Relaxed structures: amorphous In38Zn34Hf28 oxide

A learned potential made each cell by melting and quenching, and DFT then relaxed it at 0 K.

A cell of the glass, with its volume free (Hf11In16O60Zn14), relaxed in r2SCAN+rVV10:
101
Lattice="10.8976 0 0 0 10.8976 0 0 0 10.8976" pbc="T T T"
Hf 3.216 5.615 0.313
Zn 5.847 8.077 0.275
O 0.652 1.805 0.357
O 2.407 10.665 0.388
O 7.335 4.067 0.496
Hf 7.054 0.515 0.574
Zn 2.649 1.741 0.825
O 9.181 10.012 1.091
Hf 0.262 10.578 1.067
In 5.443 3.588 1.23
O 9.884 5.333 1.195
O 7.563 7.523 1.189
In 10.394 3.217 1.445
Zn 7.971 5.638 1.385
O 5.008 5.667 1.412
O 3.305 3.438 1.502
In 2.929 8.821 1.469
In 0.266 6.872 1.858
O 4.891 8.398 1.917
O 0.93 8.89 1.906
O 2.287 6.277 2.051
O 6.811 10.69 2.394
O 0.244 0.761 2.73
O 8.909 2.567 2.75
In 8.193 8.955 2.676
O 0.658 4.015 2.925
O 6.065 2.713 2.978
In 5.556 6.633 3.166
O 7.343 5.387 3.311
O 9.837 7.59 3.345
In 2.641 4.425 3.379
O 3.168 9.872 3.448
In 5.231 9.952 3.504
Zn 9.435 0.916 3.699
Zn 1.776 0.678 3.98
O 6.558 8.327 4.05
Hf 7.674 3.437 4.083
O 4.288 5.48 4.337
Zn 8.852 6.224 4.328
O 8.979 9.997 4.339
Zn 4.865 2.205 4.407
O 2.947 2.247 4.457
Zn 10.84 3.772 4.695
O 1.023 10.146 5.027
O 5.245 0.416 5.093
Hf 10.526 8.777 5.149
O 9.14 4.522 5.167
Zn 2.534 8.873 5.164
O 8.417 1.737 5.305
O 1.81 4.432 5.324
O 0.402 1.968 5.384
O 6.159 3.376 5.54
O 1.127 7.445 5.456
Zn 7.572 9.033 5.641
O 8.845 7.538 5.809
In 4.826 5.036 6.309
Hf 2.108 2.55 6.434
O 3.935 8.753 6.49
In 10.073 0.923 6.65
In 1.424 5.856 6.808
In 7.067 2.007 6.875
O 10.04 9.749 6.922
Hf 4.697 10.591 6.907
O 6.64 9.863 7.002
O 2.904 0.712 7.116
O 6.419 6.067 7.123
O 3.889 3.356 7.236
O 3.367 6.224 7.529
In 8.454 6.433 7.488
O 1.134 3.905 7.621
O 5.594 1.168 8.016
O 10.65 6.506 7.97
O 8.769 1.817 8.129
O 0.716 1.328 8.183
O 1.798 8.89 8.418
O 6.548 3.525 8.461
Hf 3.648 7.975 8.497
In 10.643 8.602 8.642
Zn 6.816 9.043 8.67
O 8.551 8.177 8.844
O 4.054 9.985 8.872
Hf 4.7 2.688 8.993
Zn 6.079 5.616 9.047
Hf 2.168 10.845 9.018
O 8.292 5.368 9.263
O 5.559 7.539 9.332
Zn 9.961 1.034 9.534
In 1.171 3.089 9.483
O 2.953 1.902 9.7
Hf 8.1 3.326 9.722
O 0.128 10.363 9.856
O 10.086 3.58 10.006
O 4.561 4.534 9.962
In 10.393 5.68 9.951
O 1.511 4.949 10.401
O 3.142 7.492 10.529
O 6.762 9.802 10.457
O 10.582 7.606 10.699
O 8.59 1.578 10.814
O 5.664 1.848 10.823
Zn 8.749 8.419 10.777

A cell of the glass, with its volume free (Hf12In16O62Zn14), relaxed in r2SCAN+rVV10:
104
Lattice="10.9789 0 0 0 10.9789 0 0 0 10.9789" pbc="T T T"
O 10.51 3.787 0.224
Hf 0.859 7.265 0.377
Zn 9.1 9.414 0.367
Zn 0.778 10.194 0.433
O 7.08 5.338 0.544
O 4.59 1.743 0.645
Hf 6.358 0.727 0.686
O 2.035 2.587 1.033
O 7.826 8.058 1.046
O 10.962 0.911 1.099
O 4.087 4.993 1.166
O 2.65 10.495 1.206
O 10.668 8.863 1.449
O 7.914 10.553 1.442
In 8.875 6.304 1.508
O 7.476 2.17 1.699
Zn 0.748 4.199 1.652
O 2.27 7.724 1.735
O 5.172 7.751 1.743
Hf 3.822 3.13 1.983
O 0.065 6.036 2.018
O 5.269 10.444 2.118
In 9.256 0.928 2.249
In 5.768 5.704 2.234
Zn 1.831 1.039 2.379
Hf 3.661 9.054 2.37
Zn 7.279 8.999 2.674
O 5.56 3.683 2.989
O 2.11 4.289 3.081
O 7.963 5.186 3.067
Zn 10.222 8.729 3.384
O 3.613 1.751 3.463
Hf 7.545 3.212 3.458
In 1.739 6.449 3.455
O 8.574 7.613 3.548
O 9.463 2.452 3.625
O 9.424 10.491 3.949
In 5.22 0.387 3.953
O 3.467 7.66 4
O 1.061 1.519 4.142
O 3.164 10.163 4.154
O 6.366 9.526 4.337
O 5.743 6.199 4.419
O 6.945 1.452 4.454
O 0.6 7.98 4.528
Zn 5.181 8.114 4.758
Hf 7.86 6.221 4.936
In 1.275 3.641 4.954
In 10.249 1.084 5.185
Zn 2.292 8.775 5.229
In 2.69 0.912 5.407
O 7.683 4.024 5.413
O 1.685 5.615 5.445
In 7.97 9.946 5.627
O 9.558 5.675 5.795
O 4.733 0.755 6.022
O 7.9 7.925 6.144
In 6.315 2.302 6.244
O 10.617 2.94 6.194
Hf 4.749 5.653 6.246
O 4.854 3.695 6.358
In 0.213 6.869 6.426
O 2.364 2.693 6.498
O 4.732 7.767 6.639
O 9.269 0.079 6.707
O 1.175 0.184 6.78
O 6.554 5.912 6.943
Hf 9.104 4.041 7.045
O 1.949 8.258 7.046
O 7.914 2.355 7.44
O 6.601 9.924 7.417
Zn 0.839 2.04 7.634
Hf 6.57 7.87 7.662
O 10.537 8.43 7.656
Zn 4.882 10.704 7.706
O 3.407 5.526 7.871
O 10.814 5.227 7.957
In 3.75 3.138 8.109
Zn 3.461 7.886 8.198
Hf 1.056 9.72 8.258
In 8.666 0.744 8.634
Zn 1.601 5.081 8.565
O 3.284 9.836 8.654
O 4.332 1.294 8.797
O 10.315 2.062 8.909
O 8.397 4.539 8.878
Zn 9.435 8.113 9.128
O 1.879 3.185 9.174
O 7.568 7.918 9.328
O 4.936 7.344 9.389
O 5.127 4.003 9.456
O 9.673 10.138 9.65
O 1.533 0.429 9.776
Zn 10.002 5.025 9.785
O 7.29 1.553 10.062
O 1.175 8.739 10.056
In 7.035 3.7 10.166
In 4.052 5.599 10.17
Hf 3.553 0.202 10.253
O 1.973 5.963 10.304
Hf 0.592 2.213 10.486
O 5.388 10.214 10.508
O 9.962 6.787 10.599
In 6.13 8.235 10.86

A cell of the glass, with its volume free (Hf12In16O62Zn14), relaxed in r2SCAN+rVV10:
104
Lattice="10.9959 0 0 0 10.9959 0 0 0 10.9959" pbc="T T T"
Hf 2.154 2.488 0.315
O 10.99 9.218 0.452
Zn 10.682 0.117 0.619
O 6.488 3.913 0.639
In 9.15 8.128 0.557
In 7.836 2.196 0.823
O 3.697 6.901 0.757
Zn 5.437 7.668 0.81
In 5.065 10.837 0.823
O 0.158 2.939 0.855
In 2.084 8.396 1.028
O 1.957 4.593 1.08
Hf 10.876 5.072 1.177
O 8.998 4 1.28
Hf 7.518 5.366 1.565
In 4.827 3.266 1.733
O 9.229 6.53 1.781
O 3.32 9.933 1.873
O 3.116 1.975 2.038
O 6.037 1.627 2.138
O 1.033 6.961 2.095
O 0.446 0.539 2.469
O 6.43 7.223 2.46
O 9.123 9.019 2.533
O 8.809 1.182 2.623
Zn 2.715 5.771 2.584
Zn 10.424 2.466 2.662
O 6.114 10.1 2.679
In 2.433 0.417 3.249
O 10.586 5.182 3.18
O 4.257 4.476 3.271
O 6.966 4.832 3.359
Hf 10.382 7.301 3.364
Zn 4.483 9.243 3.514
O 3.764 7.439 3.568
Hf 7.363 8.606 3.583
Hf 10.138 10.574 3.696
Hf 6.97 0.948 3.787
Zn 5.285 6.104 3.836
O 0.472 9.025 3.763
O 0.071 2.715 4.441
O 2.121 5.41 4.438
O 8.176 10.432 4.509
O 8.64 7.35 4.6
O 3.131 10.01 4.78
In 2.125 7.812 4.857
O 2.761 1.676 4.987
O 7.49 2.509 4.973
In 3.256 3.809 5.056
In 0.229 4.736 5.103
O 6.083 8.915 5.091
O 5.58 0.69 5.285
In 7.569 4.613 5.273
O 0.17 6.965 5.255
O 10.851 0.178 5.424
O 5.946 6.022 5.715
Hf 0.857 1.814 6.124
O 9.38 5.043 6.195
Hf 3.863 0.256 6.404
Zn 7.497 9.911 6.369
O 1.39 3.749 6.545
O 3.239 7.187 6.469
Hf 9.561 7.197 6.587
In 5.186 7.905 6.568
In 6.673 1.949 6.844
O 9.236 9.087 6.767
O 4.154 3.764 6.927
Zn 9.998 10.832 7.258
O 2.307 1.06 7.412
O 7.014 3.935 7.412
Zn 5.401 5.096 7.429
O 8.015 0.494 7.568
O 3.663 9.631 7.616
O 10.519 1.814 7.666
O 5.078 1.188 7.887
O 0.058 7.008 7.935
O 6.506 9.146 7.897
O 8.116 6.619 8.009
Zn 2.608 3.917 8.07
Zn 8.626 4.679 8.127
O 0.402 10.163 8.387
O 5.163 6.769 8.519
In 3.044 7.573 8.469
O 2.399 5.684 9.034
Zn 0.413 5.453 9.115
In 2.279 10.769 9.121
Hf 6.919 7.654 9.206
O 9.907 4.161 9.37
In 10.989 8.476 9.397
In 7.411 10.698 9.404
O 1.476 3.235 9.475
Zn 4.82 1.994 9.592
Hf 10.624 2.302 9.56
O 8.638 8.94 9.739
O 2.189 8.722 9.937
O 3.569 0.754 10.529
O 1.005 0.951 10.474
O 6.406 1.093 10.554
O 9.192 1.079 10.551
O 3.971 3.437 10.69
Zn 3.251 5.323 10.726
O 10.758 6.525 10.67
O 5.959 9.208 10.682
O 7.177 6.719 10.975

A cell of the glass, with its volume free (Hf11In14O57Zn14), relaxed in r2SCAN+rVV10:
96
Lattice="10.7561 0 0 0 10.7561 0 0 0 10.7561" pbc="T T T"
In 8.709 2.886 0.217
O 2.693 8.895 0.331
O 5.711 5.276 0.431
O 10.667 9.525 0.605
O 3.853 2.905 0.899
O 1.209 3.614 0.944
Zn 8.919 10.311 0.854
In 10.04 7.48 0.984
O 6.805 2.368 1.15
Zn 7.211 6.375 1.112
In 4.729 8.716 1.238
O 9.742 1.419 1.32
O 4.97 0.116 1.393
O 1.631 0.778 1.714
Hf 5.412 3.861 1.825
In 2.154 5.282 1.903
In 1.501 9.415 2.036
In 3.519 1.439 2.398
Hf 0.339 2.482 2.399
O 0.976 6.897 2.399
O 5.993 7.564 2.421
O 8 9.915 2.445
O 8.787 6.839 2.515
O 9.659 3.842 2.629
In 6.623 0.753 2.719
O 4.032 5.176 2.812
O 6.774 4.892 2.933
O 3.326 8.586 2.876
O 5.258 2.362 3.357
O 2.107 3.049 3.518
Zn 7.697 8.275 3.505
O 0.146 9.101 3.609
Hf 8.713 5.178 3.78
Zn 9.475 10.437 3.869
Hf 5.46 6.256 4.009
O 0.025 1.364 4.147
O 2.933 0.374 4.212
O 5.616 10.164 4.238
O 8.017 1.129 4.269
Hf 0.736 7.343 4.51
Hf 3.831 9.341 4.567
Zn 3.275 4.279 4.824
O 7.327 6.6 4.81
O 10.295 5.74 4.878
Zn 6.24 3.151 4.979
Zn 9.344 2.316 5.097
O 2.091 5.857 5.119
O 8.414 9.233 5.14
Hf 1.829 1.772 5.197
O 8.129 3.841 5.195
O 5.115 4.737 5.237
O 4.685 7.607 5.378
O 2.155 8.643 5.528
In 6.964 10.692 5.692
O 3.336 2.7 6.114
O 0.634 3.264 6.149
O 6.336 1.82 6.407
Zn 3.202 7.018 6.451
O 10.746 7.586 6.484
Zn 7.083 6.199 6.642
O 1.337 0.682 6.838
Hf 0.632 5.224 6.833
Zn 8.956 8.441 6.806
O 9.293 1.97 7.081
Zn 8.285 3.692 7.224
In 0.88 9.401 7.155
O 6.615 4.618 7.517
In 4.771 2.362 7.567
O 9.628 5.049 7.676
O 7.033 10.132 7.671
O 2.182 6.207 7.781
O 9.765 10.011 7.92
Hf 0.487 2.132 8.015
O 7.866 7.338 7.97
Hf 8.365 0.706 8.433
O 2.437 8.924 8.381
O 1.246 3.88 8.57
O 4.783 0.863 9.04
O 4.34 3.717 9.035
O 7.326 2.405 9.225
Zn 9.139 6.195 9.202
In 7.01 8.72 9.311
O 1.929 1.462 9.531
O 9.964 1.631 9.535
In 6.358 4.377 9.489
In 2.081 7.224 9.635
In 3.412 10.266 9.575
O 0.086 6.804 9.999
O 5.076 8.733 9.956
Hf 2.617 3.583 10.071
O 7.654 10.62 10.215
Zn 6.024 1.112 10.491
O 8.313 4.832 10.466
Zn 0.533 0.652 10.735
O 2.775 5.549 10.677
O 8.147 7.636 10.699

A cell of the glass, with its volume free (Hf11In16O60Zn14), relaxed in r2SCAN+rVV10:
101
Lattice="10.7378 0 0 0 10.7378 0 0 0 10.7378" pbc="T T T"
Hf 7.888 2.294 0.071
In 6.351 8.546 0.239
Hf 4.819 0.721 0.351
O 0.731 3.938 0.57
In 1.639 2.008 0.75
O 1.585 6.942 0.72
O 3.805 5.304 0.764
O 4.102 8.073 0.821
Hf 2.054 9.062 0.769
O 8.068 4.107 1.064
Hf 9.574 10.341 1.098
O 6.065 2.304 1.32
O 6.617 6.708 1.272
O 8.28 8.825 1.281
O 9.08 1.579 1.547
Zn 4.446 3.589 1.475
O 1.011 0.115 1.571
O 5.913 10.288 1.649
In 9.958 5.012 1.774
Zn 2.063 5.187 1.967
O 2.603 3.222 2.325
In 4.739 6.584 2.265
O 3.831 0.826 2.451
Zn 4.362 9.513 2.784
O 5.49 4.621 2.914
In 7.679 7.736 2.928
O 2.454 8.871 2.867
Zn 7.343 4.145 2.981
In 5.87 1.275 3.149
O 9.646 10.321 3.111
O 10.237 3.503 3.191
O 0.535 5.956 3.179
O 8.386 5.759 3.471
Zn 1.026 10.21 3.451
Hf 9.55 1.679 3.575
O 3.26 5.959 3.592
O 5.593 8.138 3.595
O 7.602 2.352 3.828
Hf 2.665 2.089 3.99
O 0.808 1.332 4.193
In 1.82 7.288 4.279
O 4.649 2.48 4.602
In 4.647 4.591 4.815
O 6.029 0.147 4.881
In 0.084 4.657 4.867
O 8.171 8.225 4.891
O 0.662 8.932 4.973
Zn 9.52 9.54 5.083
O 2.108 3.659 5.214
O 3.115 0.49 5.267
O 9.284 0.692 5.415
Zn 7.847 6.183 5.373
Zn 6.145 8.961 5.451
Zn 7.52 1.255 5.573
O 9.547 3.32 5.905
O 6.449 4.84 6
O 1.224 6.058 6.022
Zn 1.837 10.054 6.111
O 3.951 5.857 6.323
Hf 4.647 1.152 6.36
Zn 10.652 1.852 6.413
O 6.511 7.501 6.693
O 8.875 5.8 7.041
O 2.801 8.654 6.973
O 6.664 1.959 7.114
O 3.961 3.055 7.073
Hf 2.445 4.624 7.122
O 5.359 10.045 7.138
O 0.716 0.371 7.279
In 7.928 3.859 7.269
Zn 1.288 7.492 7.431
Hf 5.441 6.143 7.634
O 8.523 9.886 7.577
In 8.446 7.768 7.685
O 1.078 3.251 7.847
O 3.569 0.728 8.117
O 10.44 8.183 8.265
In 6.949 0.15 8.401
Zn 1.881 1.519 8.482
Hf 3.809 9.432 8.591
O 3.788 4.995 8.749
O 6.432 4.695 8.835
O 1.446 5.832 8.752
In 10.269 10.301 8.811
O 4.581 7.467 8.892
In 4.809 3.182 8.975
O 8.79 3.27 9.212
In 10.725 4.206 9.383
O 7.31 7.442 9.405
O 2.269 8.382 9.515
O 6.184 1.744 9.696
O 5.564 9.995 9.744
O 0.52 1.3 9.847
Hf 3.092 6.506 10.021
Zn 0.09 7.308 10.041
O 8.503 0.34 10.113
In 7.574 5.651 10.404
O 9.678 5.839 10.513
O 3.156 10.464 10.549
O 3.65 2.437 10.622
O 0.052 9.174 10.718

A cell of the glass, with its volume free (Hf12In16O62Zn14), relaxed in r2SCAN+rVV10:
104
Lattice="10.9157 0 0 0 10.9157 0 0 0 10.9157" pbc="T T T"
Hf 3.825 0.304 0.081
O 8.535 2.381 0.127
In 1.617 3.468 0.187
In 7.008 4.298 0.157
O 5.532 5.779 0.314
O 3.557 7.519 0.301
In 5.641 7.964 0.379
Zn 6.828 1.299 0.471
Hf 9.756 6.181 0.473
O 8.928 7.965 0.772
O 10.186 10.5 0.79
O 1.101 7.682 0.934
O 1.968 10.357 1.019
O 7.548 10.514 1.038
O 0.418 5 1.202
O 4.585 9.657 1.28
Zn 3.957 5.804 1.409
Zn 9.6 1.328 1.52
O 8.412 5.038 1.556
O 6.387 2.895 1.711
O 2.978 4.187 1.704
O 0.479 2.261 1.824
O 3.849 1.313 1.883
Hf 2.811 8.693 1.891
O 6.492 7.787 2.272
In 10.341 9.095 2.397
In 1.823 0.803 2.65
Hf 1.077 6.316 2.598
O 10.044 6.792 2.6
Zn 7.077 9.651 2.661
In 4.468 3.162 2.754
O 3.154 6.875 2.91
Hf 8.012 6.748 3.026
Hf 7.989 3.528 3.141
O 8.52 1.525 3.277
O 1.134 8.29 3.346
Zn 4.622 0.23 3.42
O 6.734 5.103 3.38
In 0.572 3.484 3.608
O 8.654 8.836 3.61
O 3.064 10.037 3.608
O 0.246 10.744 3.707
O 9.619 4.388 3.852
O 2.319 2.309 4.122
O 1.431 5.295 4.266
O 6.148 10.224 4.312
O 5.153 1.875 4.373
O 4.332 4.584 4.359
Zn 9.833 0.837 4.653
Hf 3.19 6.164 5.048
O 7.869 6.705 5.01
In 1.504 9.416 5.091
In 7.024 1.136 5.188
O 7.553 3.341 5.214
Hf 6.254 5.248 5.347
O 5.141 6.884 5.309
O 10.656 2.484 5.376
Zn 3.896 2.956 5.642
In 5.098 8.94 5.626
Zn 1.428 1.688 5.765
In 8.569 8.623 5.758
Zn 9.536 4.039 5.949
O 3.032 8.171 5.868
O 8.813 10.806 6.006
O 10.742 8.672 6.274
O 5.22 3.937 6.617
O 1.435 10.882 6.58
O 2.791 5.417 6.75
O 6.763 8.744 6.98
O 2.544 2.575 7.138
O 10.669 5.332 7.123
O 6.448 1.378 7.164
O 7.153 5.329 7.258
O 4.506 10.127 7.318
Zn 10.398 10.407 7.439
Hf 6.68 3.295 7.733
O 8.834 7.539 7.68
O 8.751 3.21 7.89
Hf 10.811 7.368 7.924
In 1.581 4.35 7.954
In 3.524 8.471 8.135
In 2.318 0.88 8.347
In 6.388 10.534 8.304
Hf 7.082 6.998 8.379
O 1.793 7.567 8.5
O 5.014 7.018 8.62
Zn 9.599 4.781 8.754
O 0.271 0.585 8.907
O 8.354 0.108 9.062
In 9.62 1.881 9.282
O 10.374 8.991 9.27
O 0.208 3.449 9.418
Zn 4.507 5.264 9.444
O 5.832 3.697 9.457
O 2.849 10.085 9.496
O 10.764 6.228 9.67
O 2.616 4.935 9.759
O 6.955 8.632 9.795
O 8.163 5.756 9.86
O 5.548 0.585 10.052
O 2.691 1.834 10.253
Zn 1.887 6.741 10.275
Zn 0.828 10.015 10.303
Hf 8.71 9.602 10.484
